Relaxed structures from a DFT study of La on Al's site in GaAlAs2 (P-4m2)

They can include metastable forms and reference structures, such as a clean host or a free molecule. Learned potentials proposed many of the starting structures, and made any amorphous part.

A periodic cell (Al11As24Ga12La), relaxed in r2SCAN:
48
Lattice="-4.0142 -8.0284 -5.6691 4.0142 -8.0284 5.6691 -8.0284 4.0142 5.6691" pbc="T T T"
Ga -3.968 -7.974 -5.59
Al -5.892 -6.061 -2.884
Al -1.972 -10.154 -2.777
As -5.997 -4.062 -1.489
As -1.983 -12.128 -1.374
As -6.074 -8.026 -1.407
As -2.176 -8.391 -1.186
As -2.124 -3.627 -1.213
Ga -8.017 -4.085 -0.142
Ga 0.049 -12.139 0.082
Ga -0.066 -8.162 0.076
Ga -4.175 -8.114 0.139
Ga -4.13 -3.964 0.079
Ga -0.046 -3.839 0.065
As -7.738 -2.006 1.044
As -0.027 -5.986 1.337
As -8.074 -6.024 1.378
As -4.052 -6.019 1.427
As -3.936 -1.947 1.435
As -4.073 -10.116 1.506
As 0.03 -10.098 1.488
As 0.043 -1.948 1.523
As 0.234 -14.078 1.561
Al -5.936 -1.974 2.715
Al -6.089 -10.068 2.849
Al -2.011 -10.044 2.844
Al -6.08 -6.029 2.8
Al -2.003 -5.979 2.773
Al -1.974 -2.004 2.886
La -9.207 -2.012 3.431
As -1.94 -7.978 4.148
As -6.069 -12.081 4.218
As -6.047 -8.027 4.209
As -6.127 -3.994 4.181
As -2.024 -4.023 4.245
As -6.135 0.014 4.182
As 2.066 -7.939 4.257
Ga -3.964 -7.966 5.509
Ga 0.031 -7.997 5.627
Ga -4.078 -3.998 5.621
Ga -4.103 -0.006 5.623
Ga -0.008 -4.048 5.683
As -4.027 -6.02 7.021
As -4.054 -2.004 7.045
As 0.054 -6.044 7.102
Al -2.013 -6.014 8.437
Al -5.979 -5.896 8.516
Al -6.044 -1.993 8.468

A periodic cell (Al11As24Ga12La, charge +2), relaxed in r2SCAN:
48
Lattice="-4.0142 -8.0284 -5.6691 4.0142 -8.0284 5.6691 -8.0284 4.0142 5.6691" pbc="T T T"
Al -6.024 -6 -2.891
La -1.969 -6.002 -1.935
As -6.025 -8.025 -1.485
As -1.997 -12.156 -1.4
As -6.06 -4.007 -1.439
As -2.016 -8.691 -1.176
As -2.021 -3.318 -1.146
Ga -4.122 -8.153 0.034
Ga -8.064 -3.976 -0.006
Ga -4.133 -3.887 0.043
As -7.977 -6.044 1.329
As -3.97 -6.027 1.314
As -0.05 -6.033 1.284
As -8.084 -1.997 1.426
As 0.048 -14.04 1.483
As -4.054 -10.12 1.462
As 0 -10.104 1.458
As -4.039 -1.916 1.463
As 0.028 -1.943 1.455
Al -9.962 -6.224 2.683
Al -6.076 -10.051 2.834
Al -2.025 -10.027 2.841
Al -6.006 -6.055 2.769
Al -2.003 -6.037 2.787
Al -6.077 -1.994 2.797
Al -1.996 -2.011 2.82
As -6.043 -12.044 4.234
As -6.012 -8.034 4.207
As -2.019 -8.017 4.214
As -6.006 -4.038 4.165
As -1.989 -4.026 4.174
As -6.038 0.022 4.198
As 2.011 -7.93 4.277
Ga -4.022 -8.054 5.648
Ga -0.036 -7.989 5.646
Ga -3.991 -4.01 5.584
Ga -0.027 -4.043 5.64
Ga -4.012 -0.009 5.59
Ga -7.991 -11.979 5.691
Ga -7.979 -8.084 5.67
Ga -7.936 -4.156 5.666
Ga -7.948 0.128 5.694
As -3.974 -5.997 7.001
As -4.009 -2.013 7.007
As -0.02 -6.013 7.081
Al -5.967 -5.824 8.341
Al -6.022 -2.016 8.368
Al -2.024 -5.993 8.479

A periodic cell (Al11As24Ga12La, charge -2, atomic moments summing to 0.8 μB), relaxed in r2SCAN:
48
Lattice="-4.0142 -8.0284 -5.6691 4.0142 -8.0284 5.6691 -8.0284 4.0142 5.6691" pbc="T T T"
La -2.64 -5.941 -3.264
Al -6.162 -6.061 -2.814
As -2.002 -11.953 -1.504
As -5.967 -8.025 -1.365
As -5.908 -4.046 -1.441
As -1.923 -8.023 -1.329
As -1.913 -3.946 -1.272
Ga -3.96 -12.052 0.018
Ga -7.913 -4.009 -0.005
Ga -7.987 -8.032 0.058
Ga -3.917 -8.048 0.063
Ga 0.049 -8.03 0.085
Ga -3.926 -3.976 0.076
Ga 0.071 -3.978 0.124
As -0.943 -14.055 0.776
As 0.012 -10.075 1.42
As -7.991 -6.003 1.441
As -7.906 -2.022 1.39
As -3.993 -10.064 1.461
As -3.975 -6.011 1.463
As 0.056 -6.012 1.464
As -3.985 -1.973 1.483
As 0.032 -1.947 1.472
Al -5.996 -10.054 2.843
Al -1.965 -10.061 2.836
Al 1.979 -10.136 2.838
Al -10.006 -5.9 2.848
Al -5.98 -6.017 2.852
Al -1.954 -6.013 2.853
Al 2.035 -6.022 2.891
Al -5.99 -1.998 2.878
Al -1.966 -1.987 2.873
As 2.013 -8.117 4.167
As -5.964 -8.038 4.225
As -1.94 -8.04 4.216
As -5.975 -12.045 4.259
As -5.995 -4.018 4.274
As -1.976 -4.008 4.266
As -5.994 0.007 4.301
Ga -8.009 -7.957 5.599
Ga -8.021 3.948 5.629
Ga -3.922 -8.065 5.661
Ga 0.061 -8.029 5.681
Ga -3.987 -4.036 5.701
As -4.059 -6.059 7.09
As -0.143 -6.031 7.121
As -4 -2.028 7.123
Al -2.101 -6.028 8.54

A periodic cell (Al11As24Ga12La, charge -4, atomic moments summing to 0.7 μB), relaxed in r2SCAN:
48
Lattice="-4.0142 -8.0284 -5.6691 4.0142 -8.0284 5.6691 -8.0284 4.0142 5.6691" pbc="T T T"
La -2.854 -6.081 -3.3
Al -6.092 -6.085 -2.703
As -1.841 -12.023 -1.405
As -1.91 -8.054 -1.358
As -5.971 -4.002 -1.413
As -1.933 -4.005 -1.39
As -6.016 -8.079 -1.305
Ga -3.865 -12.091 0.021
Ga -3.906 -8.057 0.038
Ga -3.907 -3.942 -0.01
Ga -0.036 -0.095 -0.042
Ga -8.027 -8.023 0.089
Ga 0.039 -8.028 0.076
Ga 0.005 -3.967 0.082
Ga -7.949 -3.896 0.061
As -1.111 -14.164 0.764
As -3.994 -10.086 1.442
As -0.018 -10.054 1.39
As -7.999 -5.963 1.435
As -3.936 -5.971 1.376
As 0.074 -5.995 1.434
As -3.998 -1.967 1.482
As 0.04 -1.977 1.498
As -8.035 -1.926 1.483
Al 1.94 -10.145 2.793
Al -5.985 -10.028 2.832
Al -1.971 -10.042 2.828
Al -5.932 -5.961 2.777
Al -1.942 -6.006 2.824
Al -6.025 -1.943 2.85
Al -9.98 -6.002 2.908
Al 2.028 -6.02 2.922
Al -1.985 -1.992 2.882
As 1.985 -8.148 4.139
As -5.867 -7.967 4.104
As -1.924 -8.02 4.212
As -5.989 -3.979 4.243
As -5.993 -12.01 4.277
As -1.931 -4.018 4.268
As -6.021 0.048 4.298
Ga -3.917 -8.05 5.641
Ga 0.074 -8 5.702
Ga -3.967 -4.009 5.683
Ga -7.66 -8.144 5.833
As -4.073 -6.033 7.074
As -4.021 -2.02 7.14
As -0.113 -6.033 7.184
Al -2.107 -5.979 8.535

A periodic cell (Al11As24Ga12La, charge -3, atomic moments summing to 1.1 μB), relaxed in r2SCAN:
48
Lattice="-4.0142 -8.0284 -5.6691 4.0142 -8.0284 5.6691 -8.0284 4.0142 5.6691" pbc="T T T"
La -2.728 -5.996 -3.36
Al -5.958 -6.065 -2.753
As -2.013 -11.947 -1.525
As -1.945 -8.006 -1.359
As -5.948 -4.019 -1.413
As -6.002 -8.061 -1.334
As -1.934 -4.013 -1.345
Ga -3.929 -8.06 0.039
Ga -3.921 -3.969 0.028
Ga -3.932 -12.089 0.054
Ga -8.008 -8.034 0.075
Ga 0.026 -8.04 0.059
Ga 0.016 -3.986 0.1
Ga -7.92 -3.939 0.05
As -0.989 -14.042 0.66
As 0.007 -10.081 1.409
As -7.99 -5.985 1.447
As -3.966 -6.007 1.421
As 0.048 -6.022 1.445
As -4.002 -10.072 1.466
As -7.939 -1.971 1.478
As -3.976 -1.984 1.496
As 0.019 -1.952 1.458
Al 1.979 -10.159 2.83
Al -1.973 -10.058 2.844
Al -5.956 -5.996 2.835
Al -1.958 -6.014 2.841
Al -10.016 -5.896 2.839
Al -5.995 -10.05 2.864
Al 2.014 -6.033 2.911
Al -5.974 -1.972 2.884
Al -1.968 -1.999 2.89
As 1.967 -8.143 4.149
As -5.932 -8.01 4.217
As -1.939 -8.03 4.226
As -5.965 -12.045 4.277
As -5.982 -4.005 4.276
As -1.956 -4.022 4.282
As -6.012 0.02 4.318
Ga -7.992 -7.958 5.56
Ga -3.912 -8.058 5.695
Ga 0.055 -8.026 5.711
Ga -3.969 -4.019 5.719
As -4.029 -6.044 7.112
As -0.039 -6.056 7.191
As -4.016 -2.018 7.158
Al -2.042 -6.024 8.545
Ga -4.035 -4.087 11.259

A periodic cell (Al11As24Ga12La, charge -1, atomic moments summing to 0.4 μB), relaxed in r2SCAN:
48
Lattice="-4.0142 -8.0284 -5.6691 4.0142 -8.0284 5.6691 -8.0284 4.0142 5.6691" pbc="T T T"
As -3.713 -6.047 -4.059
Al -5.867 -6.051 -2.912
Al -1.998 -10.163 -2.778
As -5.984 -4.066 -1.491
As -1.976 -12.136 -1.376
As -6.099 -8.006 -1.422
As -2.245 -8.428 -1.197
As -2.122 -3.688 -1.233
Ga -8.002 -4.061 -0.129
Ga -0.099 -8.179 0.046
Ga 0.044 -15.943 0.083
Ga 0.04 -12.176 0.109
Ga -4.207 -8.134 0.124
Ga -4.113 -3.966 0.091
Ga -0.062 -3.813 0.083
As -7.769 -1.99 1.056
As -0.028 -5.958 1.328
As -8.08 -6.01 1.39
As -4.047 -6.039 1.418
As -3.933 -1.934 1.436
As -4.088 -10.124 1.517
As 0.029 -10.113 1.466
As 0.043 -1.903 1.504
Al -5.946 -1.981 2.7
Al -2.006 -10.048 2.833
Al -6.071 -6.016 2.797
Al -1.99 -5.961 2.762
Al 1.969 -6.002 2.792
Al -6.104 -10.069 2.863
Al -1.964 -1.995 2.882
La -9.067 -2.088 3.557
As -1.937 -7.968 4.134
As -6.104 -3.986 4.148
As -6.066 -12.082 4.227
As -6.068 -8.023 4.215
As 2.074 -7.951 4.232
As -2.017 -4.017 4.247
As -6.149 0.01 4.187
Ga -3.973 -7.971 5.501
Ga 0.046 -7.991 5.617
Ga -4.078 -3.991 5.625
Ga -4.121 0.024 5.613
Ga 0.003 -4.048 5.681
As -4.034 -6.032 7.025
As -4.065 -1.977 7.044
As 0.05 -6.038 7.1
Al -2.016 -6.021 8.446
Al -5.991 -5.937 8.518

A periodic cell (Al11As24Ga12La, charge +1, atomic moments summing to 0.6 μB), relaxed in r2SCAN:
48
Lattice="-4.0142 -8.0284 -5.6691 4.0142 -8.0284 5.6691 -8.0284 4.0142 5.6691" pbc="T T T"
Al -5.934 -6.045 -2.898
As -6.007 -4.054 -1.482
As -1.981 -12.138 -1.376
As -6.053 -8.02 -1.433
As -2.085 -8.556 -1.111
As -2.054 -3.485 -1.139
Ga -8.012 -4.048 -0.097
Ga 0.026 -8.165 0.089
Ga -4.149 -8.097 0.096
Ga -4.119 -3.959 0.056
Ga -11.988 -3.941 0.063
Ga 0.036 -3.856 0.077
As -7.859 -1.996 1.173
As -0.016 -6.001 1.337
As -8.03 -6.031 1.365
As -4.017 -6.015 1.407
As -3.967 -1.944 1.446
As -4.059 -10.108 1.486
As 0.036 -10.122 1.489
As 0.054 -1.928 1.505
As 0.19 -14.071 1.566
Al -5.989 -1.982 2.744
Al -6.075 -10.06 2.849
Al -2.009 -10.041 2.842
Al -9.976 -6.168 2.823
Al -6.051 -6.035 2.801
Al -1.989 -5.996 2.788
Al -1.973 -2.002 2.862
La -9.474 -2.014 3.509
As -6.047 -12.069 4.232
As -6.042 -8.029 4.217
As -1.959 -7.992 4.17
As -6.085 -4.004 4.187
As -2.007 -4.018 4.225
As -6.089 0.014 4.199
As 2.055 -7.942 4.273
Ga -3.98 -7.995 5.544
Ga 0.014 -7.998 5.637
Ga -4.042 -4.001 5.614
Ga -4.059 -0.017 5.627
Ga -7.98 -8.131 5.732
Ga -0.009 -4.044 5.671
As -4.003 -6.017 7.013
As -4.034 -2.013 7.045
As 0.022 -6.034 7.1
Al -2.018 -6.008 8.458
Al -5.96 -5.875 8.459
Al -6.025 -2.004 8.453

A periodic cell (Al11As24Ga12La, charge +2), relaxed in HSE06:
48
Lattice="-4.0142 -8.0284 -5.6691 4.0142 -8.0284 5.6691 -8.0284 4.0142 5.6691" pbc="T T T"
Al -6.012 -6.002 -2.906
La -1.969 -6.002 -1.919
As -6.026 -8.017 -1.49
As -6.058 -4.015 -1.452
As -1.999 -12.155 -1.396
As -2.026 -8.705 -1.181
As -2.017 -3.306 -1.15
Ga -4.128 -8.14 0.036
Ga -8.051 -3.97 0.001
Ga -4.133 -3.899 0.038
As -7.967 -6.043 1.331
As -3.959 -6.023 1.321
As -0.054 -6.03 1.28
As -0.012 -10.109 1.441
As -8.111 -1.995 1.439
As 0.021 -1.929 1.448
As 0.079 -14.045 1.496
As -4.051 -10.114 1.46
As -4.031 -1.928 1.462
Al -9.965 -6.233 2.67
Al -6.074 -10.049 2.838
Al -2.025 -10.026 2.841
Al -5.995 -6.052 2.772
Al -1.995 -6.036 2.792
Al -6.084 -1.995 2.782
Al -1.995 -2.01 2.825
As -6.033 -12.041 4.242
As -6.011 -8.033 4.209
As -2.021 -8.017 4.216
As -6.008 -4.03 4.16
As -1.993 -4.026 4.181
As -6.033 0.013 4.193
As 2.005 -7.934 4.275
Ga -0.038 -7.995 5.65
Ga -3.999 -4.009 5.588
Ga -0.03 -4.044 5.647
Ga -4.011 -0.013 5.596
Ga -7.994 -11.966 5.684
Ga -7.979 -8.099 5.667
Ga -4.023 -8.062 5.652
Ga -7.942 -4.146 5.658
Ga -7.942 0.128 5.693
As -3.971 -6.002 7.001
As -4.011 -2.013 7.015
As -0.025 -6.017 7.088
Al -5.976 -5.817 8.327
Al -6.03 -2.014 8.368
Al -2.028 -5.994 8.487

A periodic cell (Al11As24Ga12La), relaxed in HSE06:
48
Lattice="-4.0142 -8.0284 -5.6691 4.0142 -8.0284 5.6691 -8.0284 4.0142 5.6691" pbc="T T T"
Ga -3.978 -7.959 -5.595
Al -5.889 -6.065 -2.905
Al -1.972 -10.154 -2.781
As -5.992 -4.073 -1.505
As -1.983 -12.135 -1.382
As -6.068 -8.02 -1.416
As -2.165 -8.394 -1.186
As -2.118 -3.628 -1.199
Ga -8.007 -4.086 -0.143
Ga 0.036 -12.149 0.08
Ga -0.063 -8.162 0.073
Ga -4.168 -8.106 0.133
Ga -4.134 -3.963 0.083
Ga -0.039 -3.846 0.068
As -7.73 -2.003 1.042
As -0.023 -5.994 1.318
As -8.064 -6.021 1.385
As -4.044 -6.017 1.431
As -3.942 -1.95 1.45
As -4.077 -10.111 1.508
As 0.031 -10.11 1.487
As 0.048 -1.933 1.517
As 0.246 -14.078 1.565
Al -5.95 -1.974 2.73
Al -2.013 -10.043 2.843
Al -6.071 -6.023 2.81
Al -1.99 -5.978 2.769
Al 1.976 -6.012 2.794
Al -6.091 -10.07 2.858
Al -1.969 -2.005 2.884
La -9.256 -2.008 3.385
As -1.939 -7.973 4.148
As -6.068 -12.085 4.226
As -6.057 -8.028 4.215
As -6.128 -3.989 4.19
As -2.024 -4.025 4.247
As -6.131 0.01 4.193
As 2.056 -7.939 4.258
Ga -3.969 -7.959 5.507
Ga 0.026 -8.001 5.639
Ga -4.077 -4 5.623
Ga -4.093 -0.004 5.628
Ga -0.005 -4.039 5.681
As -4.029 -6.022 7.03
As 0.048 -6.037 7.103
As -4.053 -2.005 7.05
Al -2.015 -6.02 8.444
Al -5.985 -5.901 8.52

A periodic cell (Al11As24Ga12La, charge -2, net moment 2 μB), relaxed in HSE06:
48
Lattice="-4.0142 -8.0284 -5.6691 4.0142 -8.0284 5.6691 -8.0284 4.0142 5.6691" pbc="T T T"
La -2.617 -5.95 -3.248
Al -6.142 -6.063 -2.821
As -2.002 -11.954 -1.505
As -5.962 -8.027 -1.365
As -5.91 -4.047 -1.444
As -1.924 -8.005 -1.321
As -1.917 -3.965 -1.273
Ga -3.954 -12.059 0.019
Ga -7.993 -8.025 0.047
Ga -7.912 -4.008 0.001
Ga -3.917 -8.053 0.07
Ga 0.046 -8.035 0.088
Ga -3.93 -3.97 0.075
Ga 0.064 -3.977 0.119
As -0.917 -14.062 0.774
As 0.015 -10.075 1.433
As -7.998 -6.003 1.442
As -7.921 -2.02 1.389
As -4.006 -10.073 1.465
As -3.978 -6.008 1.455
As 0.067 -6.011 1.459
As -3.989 -1.968 1.488
As 0.041 -1.951 1.482
Al 1.983 -10.151 2.844
Al -6.009 -10.056 2.848
Al -1.972 -10.058 2.836
Al -5.984 -6.022 2.849
Al -1.95 -6.009 2.837
Al 2.04 -6.021 2.899
Al -10.003 -5.889 2.863
Al -6.002 -1.994 2.871
Al -1.966 -1.99 2.872
As 2.005 -8.119 4.16
As -5.962 -8.039 4.233
As -1.938 -8.028 4.211
As -5.972 -12.044 4.27
As -6.001 -4.018 4.267
As -1.969 -4.013 4.265
As -6.004 0.012 4.291
Ga -8.01 -7.951 5.601
Ga -8.03 3.931 5.621
Ga -3.92 -8.065 5.664
Ga 0.06 -8.027 5.681
Ga -3.988 -4.03 5.693
As -4.061 -6.054 7.084
As -0.129 -6.032 7.127
As -4.006 -2.021 7.114
Al -2.1 -6.018 8.533

A periodic cell (Al11As24Ga12La, charge -4), relaxed in HSE06:
48
Lattice="-4.0142 -8.0284 -5.6691 4.0142 -8.0284 5.6691 -8.0284 4.0142 5.6691" pbc="T T T"
La -2.847 -6.09 -3.317
Al -1.952 -10.011 -2.756
Al -6.095 -6.086 -2.706
As -1.824 -12.013 -1.386
As -1.909 -8.038 -1.362
As -5.971 -4.004 -1.411
As -1.928 -4.029 -1.406
As -6.016 -8.079 -1.3
Ga -3.862 -12.093 0.02
Ga -3.906 -8.052 0.036
Ga -3.902 -3.944 -0.019
Ga -0.038 -0.108 -0.047
Ga -8.031 -8.024 0.093
Ga 0.034 -8.016 0.079
Ga 0.004 -3.97 0.078
Ga -7.95 -3.889 0.063
As -1.111 -14.164 0.752
As -3.998 -10.085 1.438
As -0.028 -10.044 1.388
As -8.004 -5.958 1.434
As -3.933 -5.969 1.375
As 0.078 -5.989 1.448
As -3.994 -1.969 1.474
As 0.041 -1.982 1.501
As -8.044 -1.922 1.493
Al 1.935 -10.161 2.785
Al -5.99 -10.031 2.833
Al -1.978 -10.042 2.83
Al -5.934 -5.961 2.769
Al -1.944 -6.006 2.83
Al -6.022 -1.947 2.844
Al 2.031 -6.013 2.942
Al -1.986 -1.99 2.882
As 1.985 -8.157 4.137
As -5.869 -7.965 4.103
As -1.922 -8.023 4.218
As -5.997 -3.983 4.24
As -5.991 -12.008 4.285
As -1.928 -4.015 4.273
As -6.019 0.044 4.293
Ga -3.923 -8.051 5.642
Ga 0.08 -7.995 5.702
Ga -3.973 -4.011 5.676
Ga -7.645 -8.136 5.848
As -4.071 -6.032 7.071
As -4.027 -2.026 7.141
As -0.11 -6.03 7.181
Al -2.106 -5.978 8.537

A periodic cell (Al11As24Ga12La, charge -3, net moment 3 μB), relaxed in HSE06:
48
Lattice="-4.0142 -8.0284 -5.6691 4.0142 -8.0284 5.6691 -8.0284 4.0142 5.6691" pbc="T T T"
La -2.721 -5.998 -3.366
Al -5.964 -6.063 -2.75
As -2.012 -11.942 -1.524
As -1.941 -7.984 -1.362
As -5.952 -4.018 -1.409
As -6.002 -8.061 -1.333
As -1.927 -4.036 -1.349
Ga -3.928 -8.055 0.034
Ga -3.918 -3.973 0.022
Ga -3.927 -12.087 0.055
Ga -8.012 -8.034 0.075
Ga 0.024 -8.039 0.064
Ga 0.018 -3.98 0.101
Ga -7.925 -3.936 0.056
As -0.994 -14.045 0.659
As 0.009 -10.083 1.414
As -7.992 -5.985 1.446
As -3.964 -6.007 1.42
As -4.007 -10.068 1.464
As 0.054 -6.017 1.452
As -7.947 -1.971 1.49
As -3.974 -1.986 1.49
As 0.018 -1.946 1.464
Al 1.984 -10.175 2.832
Al -1.977 -10.061 2.843
Al -5.957 -6.002 2.832
Al -1.957 -6.013 2.843
Al -10.014 -5.883 2.842
Al -6.001 -10.051 2.868
Al 2.017 -6.033 2.92
Al -5.971 -1.973 2.882
Al -1.971 -1.999 2.892
As 1.965 -8.15 4.148
As -5.929 -8.012 4.225
As -1.938 -8.033 4.226
As -5.961 -12.045 4.28
As -5.993 -4.009 4.271
As -1.953 -4.021 4.286
As -6.013 0.021 4.313
Ga -7.993 -7.955 5.557
Ga -3.91 -8.061 5.7
Ga 0.055 -8.024 5.71
Ga -3.977 -4.021 5.709
As -4.027 -6.042 7.108
As -0.033 -6.053 7.186
As -4.018 -2.022 7.154
Al -2.038 -6.021 8.541
Ga -4.032 -4.092 11.25

A periodic cell (Al11As24Ga12La, charge -1, net moment 1 μB), relaxed in HSE06:
48
Lattice="-4.0142 -8.0284 -5.6691 4.0142 -8.0284 5.6691 -8.0284 4.0142 5.6691" pbc="T T T"
Ga -3.967 -7.915 -5.583
As -3.692 -6.048 -4.048
Al -5.859 -6.048 -2.913
Al -1.991 -10.178 -2.777
As -5.989 -4.062 -1.497
As -1.973 -12.152 -1.369
As -6.101 -8.005 -1.425
As -2.244 -8.436 -1.2
As -2.132 -3.691 -1.233
Ga -8.002 -4.069 -0.128
Ga -0.103 -8.189 0.048
Ga 0.046 -12.173 0.113
Ga -4.209 -8.13 0.124
Ga -4.125 -3.968 0.094
Ga -0.063 -3.814 0.074
As -7.771 -1.993 1.061
As -0.033 -5.962 1.305
As -8.076 -6.012 1.393
As -4.051 -6.039 1.425
As -3.921 -1.935 1.432
As -4.091 -10.124 1.514
As 0.031 -10.116 1.483
As 0.048 -1.904 1.507
Al -5.939 -1.978 2.693
Al -2.014 -10.042 2.833
Al -6.072 -6.01 2.805
Al -1.988 -5.962 2.754
Al 1.96 -6.002 2.779
Al -6.105 -10.071 2.863
Al -1.958 -2 2.886
La -9.069 -2.084 3.549
As -1.942 -7.964 4.133
As -6.065 -12.084 4.225
As -6.065 -8.025 4.214
As 2.071 -7.938 4.24
As -6.114 -3.972 4.151
As -2.025 -4.025 4.246
As -6.152 0.006 4.181
Ga -3.975 -7.966 5.507
Ga 0.036 -7.99 5.619
Ga -4.082 -3.987 5.626
Ga -4.126 0.028 5.611
Ga -0.002 -4.045 5.676
As -4.028 -6.026 7.029
As -4.065 -1.973 7.043
As 0.063 -6.034 7.099
Al -2.006 -6.023 8.444
Al -5.983 -5.93 8.525

A periodic cell (Al11As24Ga12La, charge +1, net moment 1 μB), relaxed in HSE06:
48
Lattice="-4.0142 -8.0284 -5.6691 4.0142 -8.0284 5.6691 -8.0284 4.0142 5.6691" pbc="T T T"
Al -5.982 -6.029 -2.894
La -1.766 -6.035 -2.167
As -6.027 -8.022 -1.455
As -6.013 -4.035 -1.469
As -1.983 -12.133 -1.407
As -2.03 -8.627 -1.086
As -2.014 -3.435 -1.104
Ga -8.013 -4.019 -0.06
Ga -4.137 -8.103 0.087
Ga -4.121 -3.945 0.072
As -0.009 -6.017 1.336
As -7.961 -1.993 1.291
As -7.988 -6.025 1.36
As -3.987 -6.022 1.391
As 0.083 -14.063 1.468
As -4.046 -10.104 1.484
As 0.034 -10.108 1.477
As -3.995 -1.948 1.469
As 0.051 -1.939 1.486
Al -2.001 -10.027 2.843
Al -9.959 -6.175 2.771
Al -6.015 -6.039 2.806
Al -1.976 -6.012 2.801
Al -6.036 -1.986 2.79
Al -6.065 -10.06 2.855
Al -1.971 -2.016 2.85
As -6.033 -12.062 4.239
As -6.014 -8.032 4.22
As -1.966 -8.003 4.2
As -6.028 -4.014 4.191
As -1.987 -4.023 4.222
As -6.044 0.013 4.209
As 2.032 -7.95 4.252
Ga -3.978 -8.005 5.597
Ga -4.008 -4.001 5.62
Ga -4.02 -0.004 5.622
Ga -8.003 -12.007 5.684
Ga -7.989 -8.079 5.684
Ga 0.012 -8.012 5.655
Ga -7.938 -4.117 5.73
Ga 0.004 -4.033 5.664
Ga -7.94 0.11 5.739
As -3.979 -6.01 7.026
As -4.011 -2.004 7.041
As 0.009 -6.027 7.088
Al -5.956 -5.874 8.434
Al -6.012 -2.01 8.442
Al -2.006 -6.008 8.478

A periodic cell (Al11As24Ga12La, charge +2), relaxed in DD-RSH-CAM:
48
Lattice="-4.0142 -8.0284 -5.6691 4.0142 -8.0284 5.6691 -8.0284 4.0142 5.6691" pbc="T T T"
Al -6.011 -6.001 -2.907
La -1.969 -6.002 -1.901
As -6.025 -8.016 -1.499
As -6.062 -4.015 -1.457
As -1.998 -12.158 -1.403
As -2.027 -8.715 -1.181
As -2.019 -3.296 -1.151
Ga -4.131 -8.14 0.037
Ga -8.054 -3.969 0.003
Ga -4.136 -3.9 0.037
As -7.963 -6.043 1.334
As -3.956 -6.023 1.324
As -0.056 -6.032 1.281
As -0.013 -10.111 1.448
As 0.086 -14.044 1.508
As -4.051 -10.116 1.467
As -8.121 -1.996 1.451
As -4.032 -1.927 1.468
As 0.022 -1.927 1.454
Al -9.963 -6.238 2.667
Al -6.076 -10.049 2.838
Al -2.026 -10.025 2.842
Al -5.992 -6.052 2.77
Al -1.994 -6.037 2.792
Al -6.087 -1.995 2.782
Al -1.994 -2.01 2.824
As -6.033 -12.041 4.235
As -6.011 -8.032 4.202
As -2.022 -8.017 4.212
As -6.006 -4.03 4.152
As -1.991 -4.026 4.173
As -6.034 0.012 4.186
As 2.006 -7.929 4.268
Ga -0.037 -7.996 5.649
Ga -3.998 -4.009 5.585
Ga -0.028 -4.044 5.646
Ga -4.01 -0.013 5.592
Ga -7.994 -11.964 5.685
Ga -7.977 -8.099 5.668
Ga -4.025 -8.063 5.654
Ga -7.939 -4.148 5.658
Ga -7.941 0.128 5.694
As -3.969 -6.002 7.004
As -4.011 -2.013 7.018
As -0.024 -6.018 7.093
Al -5.975 -5.812 8.324
Al -6.032 -2.014 8.365
Al -2.027 -5.994 8.487

A periodic cell (Al11As24Ga12La), relaxed in DD-RSH-CAM:
48
Lattice="-4.0142 -8.0284 -5.6691 4.0142 -8.0284 5.6691 -8.0284 4.0142 5.6691" pbc="T T T"
Ga -3.976 -7.959 -5.591
Al -5.883 -6.067 -2.906
Al -1.968 -10.155 -2.778
As -5.995 -4.075 -1.513
As -1.98 -12.137 -1.384
As -6.071 -8.019 -1.421
As -2.168 -8.393 -1.189
As -2.122 -3.627 -1.203
Ga -8.011 -4.091 -0.146
Ga 0.038 -12.152 0.085
Ga -0.064 -8.165 0.075
Ga -4.173 -8.105 0.134
Ga -4.141 -3.964 0.083
Ga -0.04 -3.841 0.069
As -7.723 -2.003 1.038
As -0.022 -5.992 1.318
As -8.065 -6.022 1.389
As -4.044 -6.017 1.436
As -4.078 -10.112 1.515
As 0.032 -10.112 1.496
As -3.939 -1.951 1.456
As 0.05 -1.931 1.529
As 0.258 -14.08 1.579
Al -5.949 -1.973 2.729
Al -2.014 -10.042 2.844
Al -6.072 -6.023 2.809
Al -1.988 -5.976 2.766
Al 1.975 -6.011 2.791
Al -6.093 -10.071 2.857
Al -1.968 -2.006 2.887
La -9.242 -2.008 3.39
As -1.938 -7.97 4.141
As -6.073 -12.087 4.22
As -6.06 -8.028 4.208
As -6.133 -3.987 4.183
As -2.025 -4.027 4.244
As -6.138 0.011 4.184
As 2.059 -7.936 4.254
Ga -3.971 -7.955 5.503
Ga 0.026 -8.003 5.638
Ga -4.081 -4 5.62
Ga -4.099 -0.003 5.624
Ga -0.005 -4.039 5.681
As -4.029 -6.022 7.034
As 0.053 -6.038 7.108
As -4.053 -2.004 7.052
Al -2.013 -6.02 8.44
Al -5.982 -5.899 8.521

A periodic cell (Al11As24Ga12La, charge -2, net moment 2 μB), relaxed in DD-RSH-CAM:
48
Lattice="-4.0142 -8.0284 -5.6691 4.0142 -8.0284 5.6691 -8.0284 4.0142 5.6691" pbc="T T T"
La -2.617 -5.949 -3.244
Al -6.14 -6.061 -2.823
As -2.008 -11.95 -1.52
As -5.906 -4.046 -1.451
As -5.957 -8.026 -1.373
As -1.919 -8.003 -1.322
As -1.913 -3.967 -1.271
Ga -3.951 -12.062 0.02
Ga -7.989 -8.025 0.045
Ga -7.908 -4.011 0.001
Ga -3.915 -8.055 0.072
Ga 0.053 -8.038 0.09
Ga -3.93 -3.97 0.08
Ga 0.071 -3.975 0.124
As -0.928 -14.058 0.764
As 0.012 -10.081 1.438
As -7.996 -6.005 1.447
As -7.922 -2.023 1.396
As -4.008 -10.075 1.47
As -3.98 -6.01 1.46
As 0.067 -6.013 1.466
As -3.991 -1.966 1.495
As 0.039 -1.942 1.488
Al 1.982 -10.159 2.844
Al -6.01 -10.056 2.849
Al -1.976 -10.056 2.838
Al -1.952 -6.01 2.838
Al -5.984 -6.024 2.851
Al 2.042 -6.021 2.898
Al -10.002 -5.882 2.861
Al -6.003 -1.994 2.874
Al -1.967 -1.991 2.874
As 2 -8.122 4.148
As -5.961 -8.042 4.233
As -1.936 -8.027 4.207
As -5.969 -12.043 4.268
As -5.998 -4.019 4.262
As -1.967 -4.014 4.261
As -6.003 0.013 4.287
Ga -8.019 -7.947 5.585
Ga -8.036 3.931 5.609
Ga -3.918 -8.065 5.668
Ga 0.06 -8.025 5.682
Ga -3.985 -4.03 5.694
As -4.063 -6.054 7.09
As -0.132 -6.032 7.136
As -4.005 -2.019 7.117
Al -2.104 -6.017 8.536
